Relaxed structures: MgPb on amorphous Al2O3

The learned potential PET-MAD made the oxide and the electrode by melting and quenching. DFT then relaxed the atoms toward forces of 0.1 eV/Å.

A periodic stack of oxide and electrode (Al58Mg23O87Pb22), relaxed in r2SCAN:
190
Lattice="10.5 0 0 0 10.5 0 0 0 27.7335" pbc="T T T"
O 6.559 3.729 0.204
Al 3.187 6.246 0.219
O 9.329 4.87 0.311
Al 0.726 0.852 0.415
Al 6.141 2.057 0.537
O 3.839 4.507 0.538
O 6.588 6.204 0.452
O 4.375 1.689 0.615
O 2.087 10.202 0.828
Al 3.914 10.45 0.808
O 1.45 6.305 0.94
Al 3.18 2.956 0.954
Al 7.661 4.919 1.056
Al 1.467 8.249 1.057
Al 6.015 7.834 1.151
O 10.148 8.534 1.193
Al 10.485 5.564 1.501
O 4.349 7.035 1.521
O 5.328 9.716 1.616
O 0.023 1.49 1.889
O 6.575 1.688 2.19
O 9.239 6.488 2.359
O 8.442 10.048 2.523
O 2.659 2.706 2.644
O 6.984 7.904 2.612
O 0.571 4.433 2.696
O 7.726 4.421 2.74
O 2.226 8.14 2.706
Al 8.84 8.274 2.712
Al 6.67 10.432 2.682
Al 0.879 2.716 2.87
Al 3.606 6.928 3.158
Al 9.588 0.729 3.368
Al 6.99 2.979 3.528
O 3.019 5.332 3.692
Al 8.43 5.803 3.846
O 8.241 1.76 4.027
O 5.239 3.294 4.074
Al 3.404 3.495 4.167
Al 1.432 8.713 4.159
O 0.028 9.779 4.195
O 0.254 1.885 4.254
Al 1.189 5.297 4.316
O 6.303 9.835 4.284
O 8.646 7.699 4.447
Al 6.473 7.937 4.417
O 4.56 7.68 4.516
O 6.76 6.114 4.651
O 9.858 5.238 4.789
O 1.356 7.073 4.928
O 1.77 3.767 5.128
O 2.529 9.601 5.198
O 7.38 3.603 5.381
O 3.728 2.083 5.572
Al 8.278 2.028 5.84
Al 0.725 2.479 5.829
Al 5.407 2.741 5.837
Al 3.748 8.496 5.9
Al 6.329 10.174 6.036
Al 6.769 5.113 6.095
Al 10.444 10.172 6.064
O 8.935 0.438 6.226
Al 8.585 7.724 6.249
Al 3.091 0.575 6.318
O 6.531 1.425 6.281
O 6.98 8.49 6.266
O 1.255 0.903 6.493
Al 9.701 4.908 6.54
O 4.607 9.928 6.487
O 9.715 3.11 6.553
O 10.237 8.446 6.663
O 8.234 5.957 6.824
Al 1.139 7.218 6.762
O 5.402 4.256 6.854
O 0.539 5.7 7.247
O 2.766 7.802 7.214
Mg 4.575 3.992 8.634
Mg 2.969 8.59 9.101
Pb 3.508 1.183 9.273
Pb 8.556 0.033 9.966
Pb 0.285 8.343 10.29
Pb 5.67 9.228 10.358
Mg 0.972 0.811 10.636
Pb 4.707 6.083 10.745
Pb 9.039 3.136 11.412
Mg 3.866 3.093 11.507
Pb 1.793 5.175 11.721
Mg 9.649 6.15 12.195
Mg 6.845 0.822 12.302
Mg 3.735 0.092 12.407
Pb 6.979 5.331 12.954
Pb 8.617 8.877 12.974
Pb 1.255 9.307 13.058
Pb 1.166 2.355 13.216
Pb 5.513 8.375 13.531
Mg 4.118 5.724 13.806
Pb 4.76 2.362 14.241
Pb 8.075 2.499 14.339
Pb 1.173 6.249 14.606
Mg 10.096 0.232 15.033
Mg 8.666 6.364 15.247
Mg 3.012 8.846 15.311
Mg 6.851 10.373 15.256
Mg 0.03 3.59 15.754
Mg 6.35 4.417 16.06
Pb 2.265 1.395 16.168
Mg 3.023 4.288 16.238
Pb 4.881 6.828 16.786
Pb 9.268 8.554 17.027
Mg 5.045 1.676 17.354
Mg 1.389 6.882 17.545
Pb 9.307 1.545 17.704
Mg 1.073 9.91 17.846
Pb 9.458 5.046 18.035
Pb 6.579 9.784 18.049
Mg 3.813 8.968 18.511
Mg 7.205 6.769 18.613
Pb 4.55 4.275 18.763
Mg 7.248 3.451 19.3
Mg 1.656 3.995 19.378
Al 0.223 0.963 20.174
Mg 7.516 0.544 20.513
O 3.902 8.7 20.494
O 0.782 2.613 20.607
O 6.896 7.206 20.71
O 2.109 5.29 20.924
O 1.056 9.915 20.876
O 9.33 0.275 21.084
O 6.593 3.499 21.28
Al 6.368 5.292 21.268
Al 5.273 7.894 21.276
Al 2.529 9.208 21.443
O 9.947 7.458 21.468
Al 0.889 6.379 21.565
O 4.816 6.151 21.671
Al 8.213 7.251 21.943
Al 10.013 9.341 21.872
Al 3.489 4.916 22.122
Al 0.812 3.323 22.225
O 2.017 7.667 22.214
O 7.253 1.058 22.487
O 5.674 9.16 22.479
O 2.544 3.365 22.614
O 8.345 8.825 22.727
Al 6.127 2.588 22.778
O 0.33 5.08 22.76
O 7.498 5.817 22.76
O 2.906 10.224 22.884
O 10.279 2.296 23.179
O 4.864 3.928 23.254
O 4.826 1.381 23.474
Al 8.655 1.848 23.474
O 0.229 9.656 23.504
Al 7.248 9.986 23.49
Al 4.594 9.998 23.629
Al 3.579 2.596 23.829
O 3.239 5.756 23.767
Al 2.595 7.338 23.839
O 7.508 3.161 23.852
Al 1.58 0.202 24.006
Al 7.517 4.867 24.294
Al 0.247 5.493 24.461
O 0.985 7.106 24.628
O 3.687 8.507 24.579
O 8.438 0.506 24.651
O 2.126 1.713 24.675
O 6.053 9.844 24.821
Al 4.419 5.008 24.877
Al 0.183 8.672 25.015
O 9.077 5.249 25.088
O 3.582 3.513 25.437
O 6.156 5.013 25.433
O 1.56 9.736 25.567
O 0.845 4.361 25.744
Al 1.969 2.98 25.924
O 9.43 8.275 26.061
Al 3.066 8.992 26.159
Al 8.562 1.107 26.312
O 9.24 2.632 26.321
Al 9.666 4.23 26.442
O 4.176 6.039 26.429
Al 6.154 9.908 26.564
O 4.391 9.887 26.901
O 6.896 0.984 27.044
Al 5.526 5.09 27.222
O 9.724 0.183 27.325
O 2.555 7.912 27.39
O 1.769 2.344 27.601
O 7.169 8.834 27.614
Al 9.046 8.994 27.558

A periodic stack of oxide and electrode (Al58Mg23O87Pb22), relaxed in r2SCAN:
190
Lattice="10.5 0 0 0 10.5 0 0 0 27.7362" pbc="T T T"
O 5.05 2.729 0.058
O 0.112 7.67 0.08
O 6.251 0.112 0.194
O 4.384 5.612 0.256
Al 6.175 8.914 0.301
O 7.221 4.422 0.4
O 0.819 1.928 0.593
Al 1.065 3.693 0.708
Al 5.543 4.336 0.678
O 7.877 8.414 0.702
Al 6.083 1.556 1.049
Al 2.821 5.588 1.111
O 0.83 9.889 1.144
O 4.855 8.379 1.27
Al 8.35 3.751 1.501
O 10.104 4.26 1.55
O 7.78 2.022 1.735
O 2.587 3.925 1.737
Al 0.651 8.196 1.848
O 1.984 6.89 1.946
Al 1.129 0.872 2.052
O 5.063 1.671 2.504
O 5.269 4.31 2.473
O 9.59 7.27 2.462
Al 8.009 8.063 2.463
O 2.658 1.243 2.794
Al 3.761 3.026 2.793
Al 9.834 5.535 2.897
O 6.573 7.056 2.851
Al 4.963 7.894 2.914
Al 8.455 0.932 3.009
O 8.191 4.797 2.961
O 10.253 1.019 3.143
O 7.891 9.704 3.23
Al 6.523 5.316 3.342
Al 4.132 0.454 3.405
O 3.945 6.699 3.744
O 1.143 8.491 3.689
Al 2.077 6.901 3.782
O 4.724 9.357 3.873
O 0.67 5.691 4.027
O 3.275 3.349 4.497
O 8.305 1.637 4.604
O 4.449 0.941 5.048
Al 10.263 1.105 4.986
O 6.569 5.287 5.053
Al 7.915 9.418 5.114
O 7.906 7.731 5.241
Al 0.557 9.057 5.317
O 9.539 9.998 5.359
O 0.297 2.705 5.455
O 1.34 0.154 5.625
Al 4.017 6.529 5.637
O 2.279 6.751 5.555
Al 4.287 2.502 5.782
Al 1.912 3.419 5.76
Al 4.913 9.772 5.785
Al 0.585 6.107 5.903
O 9.362 5.338 5.969
O 6.708 10.422 5.975
Al 7.349 1.695 6.09
Al 7.822 6.22 6.064
O 5.948 2.819 6.321
O 4.8 7.978 6.259
O 4.276 4.979 6.422
O 0.205 7.779 6.482
Al 5.95 4.621 6.62
Al 9.868 3.761 6.691
O 2.847 2.305 6.787
O 1.089 4.609 6.753
Al 2.309 0.6 7.097
O 8.613 2.489 7.098
O 3.759 10.114 7.138
O 7.061 5.582 7.5
Mg 3.985 8.422 8.09
Mg 0.198 8.191 8.428
Mg 8.983 2.106 9.058
Pb 0.923 0.581 9.514
Pb 9.419 5.488 9.67
Mg 1.499 3.617 9.92
Pb 8.588 9.447 9.953
Pb 2.138 6.723 10.165
Mg 6.319 0.654 10.427
Pb 5.296 8.285 10.582
Pb 4.732 4.972 11.101
Pb 3.907 1.883 11.229
Pb 7.498 3.423 11.255
Mg 2.632 9.561 11.306
Mg 7.392 6.572 11.61
Mg 10.4 7.769 11.915
Mg 1.15 1.599 12.495
Pb 0.095 4.469 12.484
Mg 8.581 10.44 12.687
Mg 3.486 7.087 12.951
Mg 5.225 9.693 13.084
Mg 6.078 2.109 13.557
Mg 3.158 3.887 13.556
Pb 1.073 9.629 14.159
Pb 6.202 5.084 14.263
Pb 8.099 7.964 14.274
Pb 9.202 2.038 14.673
Pb 1.765 6.241 15.225
Pb 3.818 0.838 15.343
Pb 9.269 5.219 15.287
Pb 4.938 7.947 15.549
Mg 6.855 10.4 15.456
Pb 1.485 3.122 16.079
Mg 4.261 4.991 16.419
Mg 6.602 2.751 16.487
Mg 10.28 8.508 16.51
Pb 8.822 0.546 17.511
Mg 7.486 8.095 17.516
Pb 7.088 5.174 18.115
Pb 3.979 2.591 18.154
Mg 5.855 0.28 18.47
Mg 9.566 3.308 18.501
Mg 1.823 4.908 18.624
Pb 9.919 6.632 18.867
Mg 5.688 6.503 20.236
O 5.732 0.099 20.514
O 9.218 3.216 20.519
Al 7.765 4.183 20.593
O 2.459 5.331 20.65
O 4.263 7.857 20.592
O 6.471 3.008 21.248
Al 2.847 6.963 21.173
O 1.377 7.882 21.174
Al 4.556 9.502 21.249
O 1.183 2.595 21.292
O 2.944 10.388 21.304
O 0.148 0.228 21.544
Al 6.669 1.238 21.508
O 3.568 2.88 21.64
Al 9.191 6.948 21.556
Al 1.408 9.527 21.637
Al 9.962 2.086 21.669
Al 2.13 4.014 21.738
O 8.363 1.042 21.828
O 7.945 5.62 21.805
Al 2.481 1.499 21.879
O 5.322 5.389 21.938
O 8.571 8.513 21.971
Al 5.04 3.658 22.061
Al 9.152 10.058 22.341
O 4.967 9.129 22.923
O 2.989 7.006 22.994
O 5.963 1.152 23.126
Al 6.707 5.514 23.081
O 10.19 6.618 23.08
O 10.111 2.754 23.406
Al 1.278 7.411 23.439
O 1.317 9.164 23.387
O 2.063 4.184 23.549
O 1.974 1.258 23.578
O 4.858 3.62 23.871
O 7.266 3.994 23.87
Al 4.413 7.637 23.908
O 6.246 6.978 23.999
O 9.563 10.352 24.061
Al 5.369 10.323 24.302
Al 0.838 0.042 24.447
Al 6.201 2.45 24.398
Al 1.271 2.7 24.451
Al 8.83 3.356 24.481
Al 3.488 4.426 24.664
Al 9.8 6.279 24.816
O 7.002 9.699 24.977
O 7.862 1.964 25.155
O 4.048 6.075 25.19
O 0.956 6.855 25.168
Al 7.046 7.94 25.234
O 4.178 9.048 25.163
Al 8.424 0.291 25.343
O 9.577 4.666 25.324
O 5.112 1.324 25.363
O 0.508 1.552 25.627
O 8.714 7.521 25.694
O 2.868 3.146 25.758
O 1.295 9.693 25.976
Al 2.977 9.449 26.429
Al 3.949 1.909 26.549
Al 4.428 6.87 26.74
O 5.979 7.732 26.654
O 9.33 10.228 26.809
Al 1.345 6.873 26.858
Al 0.611 0.484 27.117
O 2.895 7.737 27.07
O 3.121 0.516 27.176
Al 9.184 8.484 27.213
O 1.594 5.235 27.566

A periodic stack of oxide and electrode (Al58Mg23O87Pb22), relaxed in r2SCAN:
190
Lattice="10.5 0 0 0 10.5 0 0 0 28.3186" pbc="T T T"
O 8.263 9.734 -0.001
O 4.926 2.841 0.111
Al 4.088 1.269 0.22
O 6.04 7.526 0.442
Al 9.772 5.381 0.478
Al 10.172 9.678 0.585
O 5.321 10.366 0.567
O 9.201 3.639 0.733
O 1.56 9.646 0.68
Al 6.485 3.255 0.785
Al 2.662 5.62 0.753
Al 4.55 8.621 0.76
Al 7.032 0.039 0.959
O 10.213 0.886 0.99
O 7.427 1.78 1.061
O 0.922 5.275 1.123
O 8.572 6.409 1.074
O 3.275 7.18 1.308
Al 1.59 0.921 1.453
Al 6.955 6.417 1.588
Al 9.221 2.127 1.764
O 6.109 4.786 1.769
O 3.464 1.368 2.049
O 9.967 8.691 2.025
O 3.034 4.641 2.272
O 0.87 2.511 2.483
Al 1.268 4.247 2.632
O 4.447 8.964 2.566
O 7.252 9.726 2.594
Al 4.682 4.834 2.919
Al 3.493 7.55 3.021
Al 8.512 8.471 3.008
O 1.279 0.092 3.198
O 7.324 7.145 3.205
O 8.64 1.882 3.381
Al 0.663 8.956 3.358
Al 4.112 1.954 3.59
O 4.776 6.452 3.597
Al 5.697 9.679 3.564
O 5.585 0.919 3.915
O 1.967 7.817 3.875
O 4.955 3.518 4.027
Al 1.102 1.621 4.064
O 0.4 4.603 4.054
Al 7.33 1.408 4.406
O 9.687 8.623 4.377
O 2.657 2.396 4.62
Al 6.28 6.995 4.669
O 5.762 8.66 4.979
O 7.812 0.085 5.511
O 0.224 1.224 5.518
O 2.678 5.58 5.488
O 7.04 2.677 5.584
O 6.304 5.53 5.625
Al 0.056 4.903 5.719
Al 1.951 7.145 5.653
Al 5.718 3.861 5.769
Al 2.77 3.884 5.851
O 0.243 6.654 6.02
Al 9.548 7.946 6.016
O 7.861 7.421 6.089
Al 9.311 0.395 6.312
O 8.946 4.64 6.415
O 1.129 3.657 6.607
O 2.156 8.582 6.57
O 4.26 3.587 6.714
Mg 6.757 9.148 6.679
Al 8.093 3.172 6.938
O 10.043 9.406 6.927
Al 7.54 5.786 7.045
Al 0.578 2.065 7.099
O 9.271 1.921 7.358
O 6.753 4.088 7.641
Al 1.241 9.497 7.724
O 1.446 0.822 7.975
Mg 4.947 4.098 8.583
Pb 5.139 7.614 9.152
Pb 7.911 9.766 9.544
Pb 8.341 6.654 9.622
Mg 2.27 1.088 9.809
Pb 2.571 5.455 10.13
Pb 0.898 8.284 10.232
Pb 5.061 0.215 11.013
Mg 4.148 3.034 11.551
Pb 6.015 5.499 11.597
Mg 3.592 7.923 11.698
Pb 0.979 3.057 11.8
Mg 10.242 5.882 11.806
Mg 6.671 8.397 11.955
Mg 9.419 9.715 12.233
Pb 1.823 10.446 12.568
Mg 2.604 5.27 13.185
Pb 6.16 2.054 13.698
Mg 1.164 7.744 13.924
Pb 9.403 2.005 14.01
Pb 8.459 7.023 14.021
Mg 4.591 9.894 13.997
Pb 4.929 6.945 14.402
Mg 7.736 10.138 14.826
Mg 0.082 4.837 14.941
Pb 2.171 2.42 15.022
Mg 7.596 4.332 15.216
Mg 4.598 4.031 15.261
Mg 0.59 10.353 15.744
Mg 5.069 1.256 16.424
Mg 2.767 6.309 16.465
Pb 10.424 7.446 16.674
Mg 7.063 7.973 16.8
Pb 3.998 8.964 16.92
Mg 9.806 2.414 16.971
Pb 5.748 5.49 17.52
Pb 1.384 4.194 17.819
Pb 8.812 10.223 17.799
Mg 8.824 5.294 17.999
Pb 2.423 0.974 18.093
Pb 7.12 2.691 18.375
Mg 4.171 3.35 18.978
Mg 0.907 9.22 19.006
Pb 5.847 10.442 19.049
O 9.437 5.615 19.846
Al 10.294 4.237 20.64
Al 10.197 6.873 20.812
O 0.871 8.236 20.803
O 3.929 3.665 20.981
O 0.699 2.747 21.176
O 0.781 5.533 21.477
Al 2.494 2.667 21.644
O 6.705 5.708 21.739
O 8.903 7.707 21.735
O 9.143 0.47 21.79
O 8.939 3.614 21.841
O 2.678 0.973 21.87
Al 5.116 4.744 21.867
Al 9.815 2.014 22.099
O 3.92 5.976 22.43
Al 1.572 8.551 22.399
Al 9.182 9.389 22.438
Al 2.187 5.47 22.548
Al 7.67 4.521 22.675
Al 7.421 7.147 22.726
O 3.243 9.027 22.65
Al 3.734 0.313 23.05
O 6.116 3.685 23.05
O 2.276 3.781 23.087
O 5.805 7.712 23.322
O 0.308 9.39 23.317
O 1.822 7.014 23.405
Al 4.026 7.546 23.396
O 7.878 8.955 23.559
O 4.064 1.966 23.805
O 9.975 2.058 23.895
O 8.147 5.83 23.891
Al 5.669 2.5 24.348
Al 6.322 9.117 24.299
O 4.889 10.125 24.258
Al 3.159 3.464 24.659
O 7.094 1.61 24.758
O 0.115 4.962 24.855
Al 8.752 1.346 25.05
Al 0.221 3.212 25.053
O 2.815 5.261 25.098
Al 1.302 6.335 25.104
O 10.368 7.487 25.124
O 3.826 7.841 25.149
Al 0.217 9.255 25.092
Al 9.164 6.169 25.417
O 1.815 2.531 25.529
O 4.766 3.481 25.564
O 9.226 10.185 25.569
Al 4.347 9.484 25.994
O 1.648 9.964 25.971
O 6.109 8.926 26.108
O 9.408 2.585 26.211
Al 3.604 6.399 26.3
O 8.061 7.364 26.38
Al 2.288 1.104 26.514
O 5.407 6.022 26.456
O 3.988 0.648 26.661
O 1.896 6.996 26.756
Al 8.727 8.95 26.82
O 9.408 5.228 27.037
Al 6.39 7.353 26.951
Al 5.097 4.261 27.103
Al 8.637 3.671 27.326
O 10.393 8.725 27.405
O 6.924 3.96 27.518
Al 1.802 8.692 27.462
O 3.683 8.681 27.526
O 3.575 5.104 27.707
O 2.265 1.569 28.208
